Relaxed structures from a DFT study of Ge on Si's site at the Lomer edge dislocation in Si (Fd-3m)

They can include metastable forms and reference structures, such as a clean host or a free molecule. Learned potentials proposed many of the starting structures, and made any amorphous part.

The defect in the dipole's cell (GeSi559), relaxed in r2SCAN:
560
Lattice="19.118 -19.3038 -1.9265 19.1181 19.3038 1.9234 0 0 15.3992" pbc="T T T"
Si 19.198 -17.249 -0.002
Si 21.215 -15.867 -0.002
Si 17.389 -15.843 -0.002
Si 15.889 -11.685 0.002
Si 19.627 -11.74 -0.003
Si 23.473 -11.738 0.001
Si 12.125 -11.556 -0.001
Si 21.556 -10.353 0.001
Si 25.45 -10.369 -0.002
Si 10.193 -10.291 -0.001
Si 14.048 -10.294 -0.001
Si 17.777 -10.325 0.001
Si 8.272 -6.471 -0.001
Si 12.114 -6.471 -0.001
Si 15.825 -6.309 -0.001
Si 19.529 -6.172 0.028
Si 23.396 -6.167 -0.002
Si 27.351 -6.034 -0.003
Si 31.275 -6.034 -0.002
Si 10.193 -5.237 -0.001
Si 6.49 -5.022 -0.001
Si 13.897 -5.022 -0.002
Si 17.572 -4.808 0.003
Si 21.398 -4.798 0.003
Si 25.287 -4.739 -0.003
Si 33.337 -4.739 -0.002
Si 29.313 -4.57 -0.003
Si 9.002 -1.244 -0.001
Si 11.384 -1.244 -0.001
Si 5.41 -0.765 0
Si 14.975 -0.763 -0.002
Si 1.539 -0.709 0
Si 18.848 -0.708 -0.001
Si 22.722 -0.666 -0.002
Si 35.903 -0.666 -0.003
Si 26.664 -0.543 -0.002
Si 31.961 -0.543 -0.003
Si 18.849 -18.593 1.924
Si 17.578 -14.487 1.923
Si 21.395 -14.497 1.923
Si 19.531 -13.108 1.923
Si 23.398 -13.139 1.925
Si 15.823 -12.996 1.926
Si 10.194 -9.011 1.924
Si 14.049 -9.009 1.923
Si 17.781 -8.983 1.922
Si 21.551 -8.954 1.922
Si 25.45 -8.933 1.923
Si 29.313 -8.925 1.922
Si 8.261 -7.746 1.924
Si 12.125 -7.746 1.924
Si 15.892 -7.622 1.924
Si 19.626 -7.56 1.932
Si 23.47 -7.568 1.923
Si 27.376 -7.482 1.922
Si 10.193 -3.992 1.924
Si 6.582 -3.721 1.924
Si 13.804 -3.72 1.923
Si 17.385 -3.453 1.927
Si 21.218 -3.429 1.926
Si 25.163 -3.34 1.922
Si 33.463 -3.341 1.923
Si 29.313 -3.108 1.922
Si 8.504 -2.477 1.924
Si 11.882 -2.478 1.924
Si 4.986 -2.098 1.925
Si 15.398 -2.094 1.925
Si 19.197 -2.05 1.924
Si 23.058 -2.015 1.925
Si 35.569 -2.02 1.922
Si 27.058 -1.893 1.922
Si 31.568 -1.893 1.922
Si 7.939 1.895 1.924
Si 12.448 1.896 1.924
Si 3.938 2.021 1.925
Si 16.45 2.023 1.923
Si 20.308 2.056 1.923
Si 24.105 2.1 1.923
Si 34.52 2.1 1.922
Si 27.623 2.48 1.922
Si 31 2.478 1.923
Si 10.193 3.111 1.924
Si 6.044 3.342 1.924
Si 14.343 3.343 1.924
Si 18.291 3.438 1.924
Si 22.118 3.462 1.923
Si 25.701 3.724 1.922
Si 32.922 3.722 1.922
Si 29.312 3.994 1.923
Si 8.259 7.484 1.924
Si 12.131 7.484 1.924
Si 16.037 7.571 1.924
Si 19.879 7.564 1.923
Si 23.612 7.624 1.923
Si 27.38 7.748 1.923
Si 10.195 8.928 1.924
Si 14.058 8.935 1.924
Si 17.955 8.957 1.924
Si 21.723 8.985 1.923
Si 25.456 9.011 1.923
Si 23.68 12.994 1.923
Si 16.111 13.137 1.924
Si 19.975 13.109 1.924
Si 18.112 14.498 1.924
Si 21.927 14.488 1.923
Si 19.198 -17.25 3.848
Si 21.215 -15.867 3.848
Si 17.389 -15.843 3.848
Si 15.892 -11.68 3.849
Si 19.627 -11.74 3.847
Si 23.469 -11.733 3.847
Si 12.126 -11.555 3.848
Si 25.449 -10.369 3.847
Si 10.194 -10.291 3.849
Si 14.049 -10.292 3.848
Si 17.782 -10.319 3.847
Si 21.551 -10.346 3.847
Si 8.273 -6.472 3.849
Si 12.114 -6.471 3.849
Si 15.825 -6.309 3.849
Si 23.396 -6.165 3.848
Si 27.35 -6.033 3.847
Si 31.275 -6.034 3.847
Si 10.193 -5.237 3.849
Si 6.49 -5.023 3.849
Si 13.897 -5.022 3.848
Si 17.576 -4.814 3.849
Si 21.394 -4.804 3.848
Si 25.288 -4.738 3.847
Si 33.337 -4.739 3.847
Si 29.312 -4.57 3.847
Si 9.002 -1.244 3.849
Si 11.384 -1.244 3.849
Si 5.41 -0.766 3.849
Si 14.974 -0.762 3.849
Si 1.539 -0.709 3.85
Si 18.848 -0.707 3.849
Si 22.723 -0.663 3.849
Si 35.903 -0.666 3.847
Si 26.664 -0.542 3.848
Si 31.961 -0.543 3.847
Si 7.545 0.545 3.849
Si 12.84 0.546 3.849
Si 3.603 0.668 3.85
Si 16.783 0.67 3.849
Si 20.657 0.713 3.848
Si 24.531 0.769 3.849
Si 34.096 0.767 3.847
Si 28.121 1.247 3.847
Si 30.503 1.246 3.848
Si 10.194 4.573 3.849
Si 14.218 4.741 3.849
Si 18.112 4.809 3.848
Si 21.928 4.818 3.848
Si 25.608 5.025 3.847
Si 33.014 5.022 3.848
Si 29.312 5.239 3.848
Si 8.232 6.036 3.849
Si 12.156 6.036 3.849
Si 16.11 6.168 3.849
Si 19.976 6.197 3.848
Si 23.68 6.312 3.847
Si 27.391 6.474 3.848
Si 31.232 6.473 3.847
Si 17.955 10.348 3.849
Si 21.723 10.321 3.848
Si 25.456 10.295 3.848
Si 14.058 10.371 3.849
Si 16.037 11.735 3.849
Si 19.878 11.742 3.848
Si 23.613 11.682 3.848
Si 12.131 11.822 3.849
Si 22.117 15.844 3.848
Si 18.291 15.868 3.849
Si 20.308 17.251 3.848
Si 19.529 -6.192 3.853
Si 6.171 4.739 3.85
Si 18.849 -18.593 5.773
Si 17.578 -14.486 5.773
Si 21.394 -14.496 5.772
Si 19.53 -13.107 5.772
Si 23.396 -13.136 5.772
Si 15.825 -12.993 5.773
Si 10.194 -9.011 5.774
Si 14.049 -9.008 5.773
Si 17.782 -8.983 5.772
Si 21.551 -8.954 5.772
Si 25.449 -8.933 5.772
Si 29.312 -8.925 5.772
Si 8.262 -7.746 5.774
Si 12.125 -7.746 5.774
Si 15.893 -7.621 5.773
Si 19.627 -7.561 5.774
Si 23.469 -7.568 5.772
Si 27.375 -7.482 5.772
Si 10.193 -3.992 5.774
Si 6.583 -3.722 5.774
Si 13.805 -3.72 5.773
Si 17.387 -3.457 5.773
Si 21.215 -3.434 5.773
Si 25.163 -3.34 5.772
Si 33.463 -3.341 5.772
Si 29.313 -3.109 5.772
Si 8.505 -2.477 5.773
Si 11.882 -2.477 5.774
Si 4.986 -2.099 5.774
Si 15.4 -2.096 5.773
Si 19.197 -2.051 5.773
Si 23.056 -2.018 5.773
Si 35.569 -2.02 5.772
Si 27.057 -1.892 5.772
Si 31.568 -1.894 5.772
Si 7.939 1.894 5.774
Si 12.447 1.897 5.774
Si 3.938 2.021 5.775
Si 16.45 2.023 5.773
Si 20.309 2.057 5.773
Si 24.106 2.103 5.773
Si 34.52 2.1 5.772
Si 27.623 2.48 5.771
Si 31 2.478 5.773
Si 10.193 3.111 5.774
Si 6.045 3.341 5.775
Si 14.343 3.343 5.774
Si 18.291 3.439 5.773
Si 22.118 3.463 5.773
Si 25.702 3.725 5.772
Si 32.922 3.721 5.773
Si 29.313 3.994 5.772
Si 8.257 7.484 5.774
Si 12.131 7.484 5.774
Si 16.037 7.571 5.774
Si 19.879 7.564 5.773
Si 23.613 7.624 5.772
Si 27.38 7.748 5.773
Si 10.194 8.928 5.774
Si 14.057 8.935 5.774
Si 17.955 8.957 5.774
Si 21.723 8.985 5.773
Si 25.456 9.011 5.773
Si 23.68 12.994 5.773
Si 16.111 13.137 5.774
Si 19.975 13.109 5.773
Si 18.112 14.498 5.773
Si 21.928 14.488 5.773
Si 19.198 -17.25 7.698
Si 21.215 -15.867 7.697
Si 17.389 -15.843 7.697
Si 15.892 -11.68 7.698
Si 19.627 -11.74 7.697
Si 23.469 -11.733 7.697
Si 12.126 -11.556 7.698
Si 25.449 -10.368 7.697
Si 10.194 -10.291 7.699
Si 14.049 -10.293 7.698
Si 17.782 -10.319 7.697
Si 21.551 -10.346 7.697
Si 8.273 -6.472 7.699
Si 12.114 -6.471 7.698
Si 15.825 -6.309 7.698
Si 19.529 -6.192 7.696
Si 23.396 -6.165 7.697
Si 27.35 -6.033 7.697
Si 31.275 -6.034 7.697
Si 10.193 -5.237 7.699
Si 6.49 -5.023 7.699
Si 13.897 -5.022 7.698
Si 17.576 -4.814 7.698
Si 21.394 -4.805 7.698
Si 25.288 -4.738 7.697
Si 33.337 -4.739 7.697
Si 29.313 -4.57 7.697
Si 9.002 -1.245 7.698
Si 11.384 -1.244 7.699
Si 5.41 -0.766 7.699
Si 14.974 -0.761 7.697
Si 1.539 -0.71 7.699
Si 18.848 -0.707 7.698
Si 22.723 -0.662 7.696
Si 35.903 -0.666 7.697
Si 26.664 -0.542 7.697
Si 31.961 -0.543 7.697
Si 7.545 0.544 7.699
Si 12.84 0.547 7.698
Si 3.603 0.667 7.699
Si 16.783 0.67 7.698
Si 20.657 0.713 7.697
Si 24.531 0.77 7.697
Si 34.096 0.767 7.696
Si 28.121 1.247 7.696
Si 30.502 1.245 7.698
Si 10.194 4.573 7.699
Si 6.17 4.741 7.699
Si 14.218 4.741 7.699
Si 18.112 4.809 7.698
Si 21.928 4.818 7.698
Si 25.609 5.026 7.698
Si 33.015 5.024 7.697
Si 29.312 5.239 7.697
Si 8.232 6.036 7.699
Si 12.156 6.036 7.699
Si 16.11 6.168 7.699
Si 19.976 6.197 7.698
Si 23.68 6.312 7.697
Si 27.392 6.474 7.698
Si 31.233 6.474 7.697
Si 17.955 10.348 7.699
Si 21.723 10.321 7.698
Si 25.456 10.295 7.698
Si 14.057 10.371 7.699
Si 16.037 11.735 7.699
Si 19.878 11.742 7.698
Si 23.613 11.682 7.698
Si 12.131 11.822 7.699
Si 22.117 15.844 7.698
Si 18.291 15.868 7.698
Si 20.308 17.251 7.698
Si 18.849 -18.593 9.623
Si 17.578 -14.487 9.622
Si 21.395 -14.497 9.622
Si 19.531 -13.108 9.622
Si 23.397 -13.138 9.621
Si 15.824 -12.995 9.622
Si 10.194 -9.011 9.623
Si 14.048 -9.009 9.623
Si 17.781 -8.984 9.622
Si 21.551 -8.954 9.622
Si 25.449 -8.933 9.622
Si 29.313 -8.925 9.622
Si 8.261 -7.746 9.624
Si 12.125 -7.746 9.623
Si 15.892 -7.622 9.623
Si 19.625 -7.561 9.617
Si 23.47 -7.568 9.621
Si 27.376 -7.482 9.622
Si 10.193 -3.992 9.623
Si 6.582 -3.722 9.624
Si 13.805 -3.72 9.623
Si 17.384 -3.453 9.619
Si 21.218 -3.429 9.619
Si 25.163 -3.34 9.621
Si 33.463 -3.341 9.622
Si 29.313 -3.108 9.622
Si 8.504 -2.478 9.623
Si 11.882 -2.477 9.623
Si 4.986 -2.099 9.624
Si 15.398 -2.093 9.621
Si 19.197 -2.051 9.622
Si 23.058 -2.015 9.62
Si 35.569 -2.02 9.622
Si 27.058 -1.893 9.622
Si 31.568 -1.894 9.622
Si 7.939 1.895 9.623
Si 12.448 1.896 9.623
Si 3.938 2.021 9.624
Si 16.45 2.023 9.623
Si 20.308 2.056 9.623
Si 24.105 2.1 9.623
Si 34.52 2.1 9.621
Si 27.623 2.48 9.621
Si 31 2.478 9.622
Si 10.193 3.111 9.623
Si 6.044 3.342 9.623
Si 14.343 3.343 9.623
Si 18.291 3.438 9.623
Si 22.118 3.462 9.623
Si 25.701 3.724 9.622
Si 32.922 3.722 9.621
Si 29.312 3.994 9.622
Si 8.257 7.484 9.623
Si 12.131 7.484 9.624
Si 16.037 7.571 9.624
Si 19.879 7.564 9.623
Si 23.613 7.624 9.622
Si 27.38 7.748 9.622
Si 10.194 8.928 9.624
Si 14.057 8.935 9.624
Si 17.955 8.957 9.624
Si 21.723 8.985 9.623
Si 25.456 9.011 9.623
Si 23.68 12.994 9.622
Si 16.111 13.137 9.624
Si 19.975 13.109 9.623
Si 18.112 14.498 9.623
Si 21.928 14.488 9.623
Si 19.198 -17.25 11.548
Si 21.215 -15.867 11.547
Si 17.389 -15.843 11.547
Si 15.889 -11.684 11.547
Si 19.627 -11.742 11.547
Si 23.472 -11.737 11.545
Si 12.125 -11.556 11.548
Si 21.554 -10.352 11.543
Si 25.45 -10.369 11.547
Si 10.193 -10.291 11.548
Si 14.048 -10.293 11.548
Si 17.778 -10.325 11.544
Si 8.273 -6.471 11.549
Si 12.114 -6.471 11.548
Si 15.825 -6.309 11.548
Si 19.529 -6.173 11.52
Si 23.396 -6.166 11.547
Si 27.351 -6.033 11.547
Si 31.275 -6.034 11.547
Si 10.193 -5.237 11.548
Si 6.49 -5.022 11.549
Si 13.897 -5.022 11.548
Si 17.573 -4.809 11.542
Si 21.397 -4.799 11.542
Si 25.287 -4.739 11.547
Si 33.337 -4.739 11.547
Si 29.313 -4.57 11.547
Si 9.002 -1.244 11.548
Si 11.384 -1.244 11.548
Si 5.41 -0.766 11.549
Si 14.975 -0.763 11.548
Si 1.539 -0.71 11.549
Si 18.848 -0.708 11.547
Si 22.722 -0.666 11.547
Si 35.903 -0.666 11.546
Si 26.664 -0.543 11.547
Si 31.961 -0.543 11.547
Si 7.545 0.545 11.549
Si 12.841 0.546 11.548
Si 3.603 0.668 11.549
Si 16.784 0.67 11.548
Si 20.657 0.712 11.547
Si 24.53 0.767 11.548
Si 34.096 0.767 11.546
Si 28.121 1.247 11.546
Si 30.503 1.246 11.547
Si 10.194 4.572 11.548
Si 6.171 4.739 11.548
Si 14.218 4.741 11.548
Si 18.112 4.808 11.548
Si 21.928 4.818 11.548
Si 25.608 5.025 11.547
Si 33.014 5.023 11.546
Si 29.312 5.239 11.547
Si 8.232 6.036 11.548
Si 12.156 6.036 11.548
Si 16.11 6.168 11.548
Si 19.976 6.196 11.548
Si 23.68 6.312 11.547
Si 27.391 6.473 11.547
Si 31.232 6.473 11.546
Si 17.955 10.348 11.549
Si 21.723 10.321 11.548
Si 25.456 10.295 11.547
Si 14.058 10.371 11.549
Si 16.037 11.735 11.549
Si 19.878 11.742 11.548
Si 23.613 11.682 11.547
Si 12.131 11.822 11.549
Si 22.117 15.844 11.548
Si 18.291 15.868 11.548
Si 20.308 17.251 11.548
Si 18.849 -18.593 13.473
Si 17.577 -14.487 13.472
Si 21.394 -14.497 13.472
Si 19.53 -13.109 13.472
Si 23.396 -13.137 13.472
Si 15.824 -12.994 13.474
Si 10.191 -9.011 13.473
Si 14.042 -9.01 13.473
Si 17.756 -9.002 13.472
Si 21.58 -8.976 13.472
Si 25.457 -8.933 13.472
Si 29.316 -8.926 13.472
Si 8.26 -7.746 13.474
Si 12.121 -7.746 13.473
Si 15.885 -7.623 13.473
Ge 19.63 -7.558 13.475
Si 23.478 -7.57 13.472
Si 27.381 -7.482 13.472
Si 10.193 -3.992 13.473
Si 6.583 -3.722 13.474
Si 13.804 -3.721 13.473
Si 17.388 -3.457 13.472
Si 21.214 -3.435 13.472
Si 25.162 -3.34 13.471
Si 33.463 -3.341 13.472
Si 29.313 -3.109 13.472
Si 8.505 -2.477 13.473
Si 11.882 -2.477 13.473
Si 4.986 -2.098 13.474
Si 15.4 -2.096 13.472
Si 19.197 -2.051 13.473
Si 23.055 -2.019 13.472
Si 35.569 -2.02 13.472
Si 27.057 -1.893 13.472
Si 31.568 -1.894 13.472
Si 7.939 1.895 13.473
Si 12.448 1.896 13.473
Si 3.938 2.021 13.474
Si 16.45 2.022 13.473
Si 20.309 2.055 13.472
Si 24.105 2.1 13.473
Si 34.52 2.1 13.471
Si 27.623 2.48 13.471
Si 31 2.478 13.472
Si 10.194 3.111 13.473
Si 6.044 3.342 13.473
Si 14.343 3.343 13.473
Si 18.291 3.438 13.473
Si 22.118 3.462 13.473
Si 25.701 3.724 13.472
Si 32.922 3.722 13.471
Si 29.312 3.994 13.472
Si 8.259 7.484 13.473
Si 12.131 7.484 13.473
Si 16.037 7.571 13.473
Si 19.879 7.564 13.473
Si 23.612 7.624 13.472
Si 27.38 7.748 13.472
Si 10.195 8.928 13.473
Si 14.058 8.935 13.473
Si 17.955 8.957 13.473
Si 21.723 8.985 13.472
Si 25.456 9.011 13.472
Si 23.68 12.994 13.472
Si 16.111 13.137 13.474
Si 19.975 13.109 13.473
Si 18.112 14.498 13.473
Si 21.928 14.488 13.473
Si 7.545 0.545 15.398
Si 12.841 0.546 15.398
Si 3.603 0.668 15.399
Si 16.784 0.669 15.398
Si 20.657 0.712 15.397
Si 24.53 0.767 15.397
Si 34.096 0.767 15.396
Si 28.121 1.247 15.396
Si 30.503 1.246 15.397
Si 10.194 4.572 15.398
Si 6.17 4.74 15.398
Si 14.218 4.741 15.398
Si 18.112 4.808 15.398
Si 21.928 4.818 15.398
Si 25.608 5.025 15.397
Si 33.014 5.023 15.397
Si 29.312 5.239 15.397
Si 8.232 6.036 15.398
Si 12.156 6.036 15.398
Si 16.11 6.168 15.398
Si 19.976 6.196 15.398
Si 23.68 6.312 15.397
Si 27.391 6.473 15.397
Si 31.232 6.473 15.396
Si 17.956 10.348 15.398
Si 21.723 10.321 15.397
Si 25.455 10.295 15.397
Si 14.059 10.371 15.398
Si 16.038 11.735 15.398
Si 19.879 11.742 15.398
Si 23.612 11.682 15.397
Si 12.133 11.822 15.398
Si 22.117 15.844 15.398
Si 18.291 15.868 15.398
Si 20.308 17.251 15.398
